Relaxed structures: Ru(0001) on N-ended MoN(11−20) (δ-MoN structure)

The metal film is strained to fit the substrate, and the learned potential PET-MAD placed it. DFT then relaxed the substrate's upper half and the film's two nearest planes, with the rest of the film rigid.

The strained film alone (32 Ru atoms), relaxed in r2SCAN+rVV10:
32
Lattice="0 -5.6299 0 9.9133 0 0 0 0 26.4268" pbc="T T F"
Ru 1.474 -4.384 14.732
Ru 6.394 -4.38 14.734
Ru 4.013 -2.993 14.735
Ru 8.97 -2.955 14.737
Ru 1.438 -1.567 14.734
Ru 6.43 -1.57 14.732
Ru 8.971 -0.178 14.734
Ru 4.013 -0.14 14.737
Ru 4.803 -4.38 16.719
Ru 9.759 -4.383 16.709
Ru 2.333 -2.972 16.699
Ru 7.287 -2.977 16.7
Ru 4.803 -1.568 16.709
Ru 9.759 -1.565 16.719
Ru 2.33 -0.162 16.7
Ru 7.289 -0.157 16.699
Ru 1.495 -4.381 18.761
Ru 6.451 -4.381 18.761
Ru 3.973 -2.974 18.761
Ru 8.93 -2.974 18.761
Ru 1.495 -1.567 18.761
Ru 6.451 -1.567 18.761
Ru 3.973 -0.159 18.761
Ru 8.93 -0.159 18.761
Ru 4.799 -4.381 20.889
Ru 9.756 -4.381 20.889
Ru 2.321 -2.974 20.889
Ru 7.277 -2.974 20.889
Ru 4.799 -1.567 20.889
Ru 9.756 -1.567 20.889
Ru 2.321 -0.159 20.889
Ru 7.277 -0.159 20.889

The substrate's slab alone (24 Mo and 24 N atoms), relaxed in r2SCAN+rVV10:
48
Lattice="0 -5.6299 0 9.9133 0 0 0 0 26.4268" pbc="T T F"
N 1.543 -4.289 5.5
N 6.487 -4.289 5.532
N 3.425 -1.473 5.532
N 8.369 -1.473 5.5
Mo 0.164 -2.909 5.664
Mo 5.072 -2.859 5.676
Mo 9.75 -0.094 5.665
Mo 4.842 -0.044 5.676
Mo 2.514 -5.617 6.649
Mo 7.398 -2.8 6.65
N 4.072 -4.188 6.888
N 9.051 -4.133 6.86
Mo 2.448 -2.816 6.882
N 5.84 -1.372 6.889
N 0.861 -1.318 6.861
Mo 7.464 -0.001 6.88
Mo 9.777 -5.621 8.288
N 1.652 -4.354 8.288
N 6.608 -4.176 8.288
Mo 0.136 -2.806 8.288
Mo 4.957 -2.835 8.288
N 8.261 -1.539 8.288
N 3.305 -1.361 8.288
Mo 4.957 -0.02 8.288
Mo 7.503 -5.621 9.601
Mo 2.41 -2.806 9.601
N 4.139 -4.174 9.745
N 5.775 -1.36 9.746
Mo 2.595 -5.625 9.762
N 9.151 -4.188 9.775
Mo 7.318 -2.81 9.761
N 0.763 -1.372 9.776
N 6.638 -4.321 11.148
N 3.276 -1.507 11.148
Mo 0.042 -5.607 11.199
Mo 4.801 -5.565 11.221
Mo 5.114 -2.75 11.222
Mo 9.873 -2.796 11.2
N 0.992 -4.233 12.443
N 8.924 -1.418 12.44
N 3.951 -4.157 12.51
Mo 2.442 -2.831 12.482
Mo 7.405 -2.824 12.496
N 5.964 -1.343 12.51
Mo 2.511 -0.008 12.497
Mo 7.473 -0.017 12.481
N 7.582 -4.263 13.701
N 2.334 -1.447 13.701

The strained film alone (32 Ru atoms), relaxed in r2SCAN+rVV10:
32
Lattice="0 -5.6299 0 9.9133 0 0 0 0 26.4268" pbc="T T F"
Ru 0.99 -4.453 15.82
Ru 5.947 -4.453 15.82
Ru 3.469 -3.046 15.82
Ru 8.425 -3.046 15.82
Ru 0.99 -1.638 15.82
Ru 5.947 -1.638 15.82
Ru 3.469 -0.231 15.82
Ru 8.425 -0.231 15.82
Ru 4.303 -4.453 17.792
Ru 9.259 -4.453 17.792
Ru 1.824 -3.046 17.792
Ru 6.781 -3.046 17.792
Ru 4.303 -1.639 17.792
Ru 9.259 -1.639 17.792
Ru 1.824 -0.231 17.792
Ru 6.781 -0.231 17.792
Ru 0.99 -4.453 19.839
Ru 5.947 -4.453 19.839
Ru 3.468 -3.046 19.839
Ru 8.425 -3.046 19.839
Ru 0.99 -1.638 19.839
Ru 5.947 -1.638 19.839
Ru 3.468 -0.231 19.839
Ru 8.425 -0.231 19.839
Ru 4.294 -4.453 21.967
Ru 9.251 -4.453 21.967
Ru 1.816 -3.046 21.967
Ru 6.773 -3.046 21.967
Ru 4.294 -1.638 21.967
Ru 9.251 -1.638 21.967
Ru 1.816 -0.231 21.967
Ru 6.773 -0.231 21.967
